Relaxed surfaces of Sr3LaMn2AgO9 (P321)

Miller indices refer to the conventional cell with roughly a = 9.5 Å, c = 8.2 Å. A slab's termination, or an adsorbate's site, needn't be the most stable one. Unless it was free, the lattice is the bulk crystal's, which may come from another functional.

A (11-20) slab (9 Ag, 9 La, 18 Mn, 81 O and 27 Sr atoms, net moment 2 μB), relaxed in r2SCAN+U with the first 48 atoms held:
144
Lattice="8.1921 0 0 0 16.3989 0 0 0 28.4453" pbc="T T F"
Sr 4.096 2.734 12.638
La 0 2.879 12.554
O 0.225 5.66 12.626
Sr 4.096 8.199 12.64
O 7.967 10.739 12.626
La 0 13.52 12.554
Sr 4.096 13.665 12.638
O 3.891 5.579 12.667
O 4.301 10.82 12.667
O 4.096 0 12.797
La 0 8.199 12.807
O 6.394 1.372 13.326
O 6.195 4.246 13.32
O 1.997 12.153 13.32
O 1.798 15.027 13.326
O 1.798 1.457 13.473
O 6.394 14.942 13.473
O 6.195 6.853 13.607
O 1.997 9.546 13.607
Ag 0 0 14.216
Mn 2.811 0 14.216
Mn 5.381 0 14.216
Ag 2.059 5.466 14.216
Mn 4.832 5.466 14.216
Mn 7.42 5.466 14.216
Mn 0.772 10.933 14.216
Mn 3.36 10.933 14.216
Ag 6.133 10.933 14.216
O 0.225 3.992 14.844
O 7.967 12.407 14.844
O 4.096 1.229 14.926
O 3.891 4.068 14.894
O 4.301 12.331 14.894
O 4.096 15.17 14.926
O 3.891 6.752 15.089
O 4.301 9.647 15.089
O 0.225 6.747 15.179
O 7.967 9.652 15.179
Sr 6.048 2.731 15.603
Sr 2.144 13.668 15.603
O 6.195 5.301 15.721
O 1.997 11.098 15.721
O 6.394 0.085 15.85
O 1.798 16.314 15.85
Sr 2.144 2.567 15.888
Sr 6.048 8.035 15.891
Sr 2.144 8.364 15.891
Sr 6.048 13.832 15.888
O 4.117 2.587 7.791
O 4.053 13.799 7.8
O 8.08 2.575 7.9
O 0.087 13.895 7.907
Ag 6.087 2.631 7.955
O 4.111 8.152 7.973
Ag 2.081 13.8 7.965
La 0.05 5.27 8.111
Sr 4.037 5.572 8.123
Sr 4.164 10.858 8.098
La 8.105 11.209 8.054
Sr 4.079 16.397 8.24
La 8.177 0.014 8.437
O 1.711 6.744 8.579
O 6.452 9.627 8.63
O 1.8 10.208 8.555
O 2.012 3.964 8.711
O 6.417 6.568 8.674
O 6.161 12.478 8.721
O 1.966 1.228 8.921
O 6.193 15.218 8.919
Mn 2.733 8.241 9.325
Mn 5.369 8.144 9.414
Ag 8.182 8.29 9.418
Mn 0.811 2.717 9.53
Mn 3.385 2.733 9.465
Mn 4.787 13.675 9.474
Mn 7.36 13.726 9.544
O 4.337 4.102 10.102
O 4.129 9.415 10.12
O 3.873 12.288 10.126
O 8.006 4.19 10.158
O 4.228 6.895 10.195
O 0.164 12.273 10.178
O 4.338 1.434 10.281
O 3.813 14.967 10.282
O 7.953 1.441 10.44
O 0.207 15.016 10.445
Sr 2.187 5.506 10.927
Sr 6.033 10.91 10.929
O 2.03 2.861 11.022
O 1.721 8.173 11.033
O 6.142 13.582 11.025
Sr 6.063 5.599 11.15
O 6.42 8.261 11.094
Sr 2.144 10.815 11.102
Sr 2.155 0.122 11.213
Sr 6.024 16.288 11.213
La 0.026 5.233 17.227
O 8.009 2.658 17.327
Sr 4.117 5.418 17.33
Sr 4.089 10.974 17.332
La 8.17 11.091 17.263
O 0.188 13.775 17.327
Sr 4.101 16.395 17.369
O 4.375 2.654 17.456
O 4.096 8.178 17.531
O 3.826 13.767 17.46
La 0.003 16.388 17.541
O 2.07 4.006 18.081
O 1.698 6.902 18.14
O 6.394 9.576 18.074
O 6.133 12.435 18.091
O 6.469 6.774 18.225
O 1.835 9.69 18.195
O 2.036 1.394 18.314
O 6.166 15.034 18.319
Mn 3.41 2.727 19.033
Ag 6.167 2.671 18.998
Mn 0.774 2.762 18.988
Mn 2.832 8.23 18.969
Mn 5.379 8.242 18.966
Mn 7.423 13.649 18.98
Ag 2.032 13.732 18.989
Mn 4.79 13.681 19.04
Ag 0.011 7.829 19.298
O 8.026 4.37 19.544
O 0.163 12.041 19.539
O 7.957 1.372 19.716
O 4.33 4.191 19.688
O 4.084 6.941 19.667
O 4.119 9.471 19.672
O 3.873 12.22 19.693
O 0.249 15.048 19.716
O 4.306 1.367 19.858
O 3.892 15.048 19.867
Sr 2.172 5.367 20.22
Sr 6.048 11.041 20.206
O 2.023 2.85 20.408
Sr 6.077 5.633 20.387
Sr 2.08 10.777 20.367
O 6.18 13.568 20.411
Sr 2.11 0.283 20.48
O 1.742 8.22 20.499
O 6.466 8.254 20.474
Sr 6.091 16.113 20.486

A (10-10) slab (6 Ag, 6 La, 12 Mn, 54 O and 18 Sr atoms), relaxed in r2SCAN+U:
96
Lattice="8.1921 0 0 0 9.4679 0 0 0 31.9753" pbc="T T F"
O 4.043 4.436 7.854
O 6.191 0.914 8.073
O 8.091 4.379 8.166
Sr 5.923 3.25 8.607
Sr 2.128 3.395 8.79
O 6.209 8.001 9.014
Mn 7.426 0.044 9.143
La 8.1 6.22 9.097
Mn 4.922 9.462 9.066
O 3.645 1.406 9.173
Sr 4.224 6.174 9.275
O 0.503 1.463 9.357
Ag 2.079 0.221 9.588
O 3.576 8.43 9.974
O 0.557 8.477 10.141
O 1.88 5.535 10.393
O 6.414 5.501 10.539
O 4.188 3.949 10.68
O 6.226 0.585 10.845
O 1.829 3.091 11.796
Mn 2.827 4.674 11.823
Sr 6.061 7.786 11.805
La 8.109 1.509 11.926
Sr 4.215 1.688 11.897
Mn 5.395 4.721 11.942
Ag 0.022 4.751 11.927
O 4.102 6.141 11.87
Sr 2.145 7.714 12.082
O 6.44 3.162 12.151
O 4.083 4.029 13.144
O 1.989 0.587 13.217
O 4.278 8.602 13.247
O 1.771 5.458 13.285
O 6.357 5.666 13.342
O 7.979 8.462 13.294
Sr 2.149 3.046 14.441
O 4.299 1.539 14.491
O 7.957 1.552 14.455
Sr 4.1 6.286 14.629
Mn 0.776 9.432 14.585
Ag 6.134 9.449 14.63
Mn 3.357 9.456 14.568
Sr 6.035 3.346 14.68
O 2.009 7.93 14.739
La 8.177 6.369 14.791
O 2.006 0.854 15.802
O 0.211 4.047 15.904
O 3.873 4.02 16.013
O 4.316 8.754 15.96
O 7.977 8.781 16.068
O 6.183 5.588 16.172
La 0.011 1.634 17.185
O 6.18 3.196 17.235
Sr 4.09 1.551 17.345
Ag 2.055 4.716 17.345
Sr 2.154 8.08 17.294
Mn 4.833 4.722 17.406
Mn 7.413 4.698 17.388
O 0.233 6.286 17.517
O 3.891 6.273 17.483
Sr 6.04 7.779 17.535
O 1.832 0.931 18.632
O 6.418 0.724 18.69
O 0.211 3.727 18.679
O 3.911 3.867 18.726
O 6.2 5.32 18.757
O 4.106 8.763 18.83
O 1.749 7.896 19.822
Sr 6.044 2.98 19.893
La 0.081 6.243 20.048
Mn 2.794 9.455 20.032
Ag 8.167 0.016 20.052
O 4.087 1.407 20.105
Sr 3.974 6.422 20.078
Sr 2.128 3.052 20.169
O 6.359 7.824 20.178
Mn 5.362 9.408 20.152
O 1.963 5.319 21.129
O 4.001 8.682 21.294
O 1.776 0.766 21.436
O 6.309 0.801 21.582
O 7.633 3.743 21.833
O 4.614 3.696 22
Ag 6.111 4.956 22.386
O 7.687 6.198 22.617
Sr 3.965 1.44 22.7
Mn 0.764 4.778 22.831
O 4.544 6.14 22.802
La 0.09 1.487 22.878
Mn 3.268 4.728 22.909
O 1.981 3.267 22.96
Sr 6.062 8.129 23.185
Sr 2.267 7.984 23.37
O 0.098 9.113 23.809
O 1.999 5.648 23.901
O 4.147 9.17 24.121

A (10-11) slab (6 Ag, 6 La, 12 Mn, 54 O and 18 Sr atoms, net moment 3.7 μB), relaxed in r2SCAN+U with the first 38 atoms held:
96
Lattice="9.4679 0 0 4.7339 11.5905 0 0 0 27.9989" pbc="T T F"
Sr 7.889 6.751 11.783
O 3.184 6.976 11.848
O 0.963 1.177 11.881
Sr 6.121 3.437 12.334
Ag 9.468 3.379 12.273
O 8.577 9.339 12.446
O 10.145 5.663 12.581
Ag 9.468 11.58 12.748
La 12.793 11.58 12.748
O 5.411 5.907 12.915
O 3.843 2.231 13.05
Sr 10.855 8.133 13.162
Ag 4.734 8.191 13.223
O 7.918 4.594 13.648
O 5.697 10.393 13.615
Sr 3.155 4.819 13.713
O 6.367 1.321 13.96
Mn 9.468 5.338 14.234
O 8.572 7.165 14.336
Sr 1.675 1.389 14.381
O 12.612 9.624 14.384
O 10.34 3.764 14.478
Mn 4.734 1.977 14.737
O 5.444 3.754 14.777
La 7.806 9.543 14.783
O 3.991 0.23 15.05
O 8.859 0.449 15.113
O 10.973 6.419 15.081
Sr 6.406 6.08 15.212
Mn 4.734 10.192 15.226
O 3.315 2.885 15.646
Sr 7.891 2.885 15.646
O 5.362 8.445 15.562
O 10.096 8.915 15.729
Mn 9.468 7.168 16.066
Sr 11.14 11.279 16.079
O 8.859 5.321 16.178
O 6.239 10.941 16.21
O 6.042 4.648 7.931
O 12.541 10.451 7.979
O 5.681 9.628 8.215
Sr 7.787 10.676 8.215
Mn 4.635 11.188 8.32
O 8.569 1.453 8.569
Sr 6.179 7.168 8.591
O 8.926 6.056 8.89
Mn 9.404 7.809 8.942
O 10.058 9.568 8.859
La 7.852 3.814 9.034
O 1.488 0.585 9.239
Mn 4.818 4.386 9.301
O 4.054 6.227 9.333
Sr 6.47 0.37 9.423
O 5.116 2.529 9.527
O 7.925 8.684 9.781
Sr 12.667 8.8 9.837
O 10.252 3.143 10.015
Mn 9.499 1.39 10.224
Sr 11.161 5.51 10.373
O 8.68 11.296 10.442
O 6.412 5.204 10.524
O 13.576 11.137 10.507
La 3.039 2.025 10.742
O 10.234 7.828 10.688
Mn 9.448 9.594 10.737
O 5.539 7.839 10.943
O 7.871 2.017 11.064
O 3.818 4.361 11.061
Mn 4.728 6.207 11.224
Sr 6.355 10.213 11.197
O 11.049 10.263 11.457
O 5.519 1.981 16.489
O 3.964 5.466 16.548
La 12.431 7.896 16.499
Mn 4.716 3.672 16.671
O 7.879 7.783 16.835
O 0.846 1.989 16.862
O 13.341 10.199 16.933
Mn 9.449 0.372 17.09
Sr 11.124 4.327 17.057
Sr 3.117 0.887 17.481
O 6.278 4.484 17.512
O 7.934 1.183 17.628
O 10.34 7.102 17.724
O 3.94 3.187 18.22
Ag 5.094 6.059 18.19
Sr 5.947 9.134 18.194
Ag 9.897 9.253 18.336
O 9.78 11.333 18.37
O 4.035 7.671 18.47
La 8.292 5.875 18.553
O 0.841 0.101 18.701
Sr 6.068 1.811 18.882
Ag 9.859 2.126 19.143
O 9.483 4.092 19.058
O 6.426 6.848 19.41

A (01-11) slab (6 Ag, 6 La, 12 Mn, 54 O and 18 Sr atoms), relaxed in r2SCAN+U with the first 35 atoms held:
96
Lattice="9.4679 0 0 -4.7339 11.5905 0 0 0 26.9952" pbc="T T F"
O 3.229 2.328 11.353
Sr 1.579 10.619 11.683
O 3.771 4.922 11.904
O -3.184 10.684 11.908
O -1.633 7.001 12.05
O 5.63 1.581 12.099
Mn 4.734 3.311 12.103
Sr 3.059 7.422 12.118
O 6.324 4.153 12.672
Mn 0 7.777 12.706
O -0.71 9.555 12.746
O 3.862 9.854 12.737
La 1.662 3.753 12.753
O 0.891 6.09 12.959
Sr 3.347 0.407 13.066
Ag 0 0.468 13.124
O -0.628 2.806 13.38
Sr -3.157 8.685 13.615
O 1.419 8.685 13.615
O 4.106 2.973 13.851
Ag 4.734 5.312 14.106
Sr -1.387 5.373 14.165
O 0.891 11.28 14.271
La 6.396 2.027 14.478
O 3.862 7.516 14.493
O -0.71 7.816 14.484
Mn 0 9.593 14.524
O 1.59 1.627 14.558
Mn 0 2.469 15.127
O 0.896 4.198 15.131
Sr 3.059 9.949 15.113
O -1.633 10.37 15.181
O 8.505 0.858 15.327
O 6.284 6.686 15.323
Sr 1.579 6.751 15.548
O 1.468 9.721 7.704
Ag 0.116 11.326 7.901
O 1.513 3.035 8.049
Sr 6.399 2.918 8.155
O -0.862 2.176 8.516
Sr 3.338 11.241 8.538
O 4.041 1.691 8.599
La 1.764 7.826 8.734
O 0.889 5.488 8.819
Mn 0.128 3.686 8.859
O -2.96 7.422 9.012
O 3.86 6.647 9.231
Mn 4.906 8.261 9.265
O -3.886 10.093 9.308
Sr 3.051 4.245 9.398
O -1.602 4.544 9.545
O 6.356 0.956 9.61
Sr 1.671 1.001 9.682
O 3.266 9.202 10.026
O 5.318 3.439 10.243
Mn 4.758 1.46 10.266
Ag -0.36 6.095 10.408
Sr -1.773 9.216 10.399
O -0.66 11.417 10.547
O 0.715 3.348 10.559
La 6.065 5.862 10.691
O 8.792 0.164 10.836
O 0.686 8.026 10.921
Sr 7.839 2.468 11.107
Mn 4.745 10.068 11.148
O 5.351 8.17 11.351
O 7.971 3.445 15.871
O 5.33 9.217 16.013
Mn 4.715 7.261 16.094
Sr 2.988 3.368 16.27
O 0.738 9.271 16.279
O 4.048 5.61 16.42
Ag 0.124 11.55 16.529
La 1.55 0.071 16.584
O -0.678 5.954 16.627
O 5.629 2.467 16.78
Sr -1.677 8.174 16.822
O 0.621 2.361 16.937
Mn 0.016 4.317 17.002
O 3.297 8.168 17.211
Sr 6.406 4.907 17.38
O 3.315 1.273 17.645
O 1.586 4.932 17.61
Mn 4.955 9.165 17.785
Sr 7.945 1.624 17.886
O 5.59 7.36 17.888
O 3.917 10.688 17.932
O -2.975 9.924 18.206
Mn 4.788 2.024 18.325
O -0.973 4.124 18.528
La 1.72 9.589 18.47
O 5.807 0.51 18.695
O 4.58 3.686 18.831
Sr 3.247 6.072 18.767
Ag -0.006 6.049 19.259
O 1.379 7.699 19.43
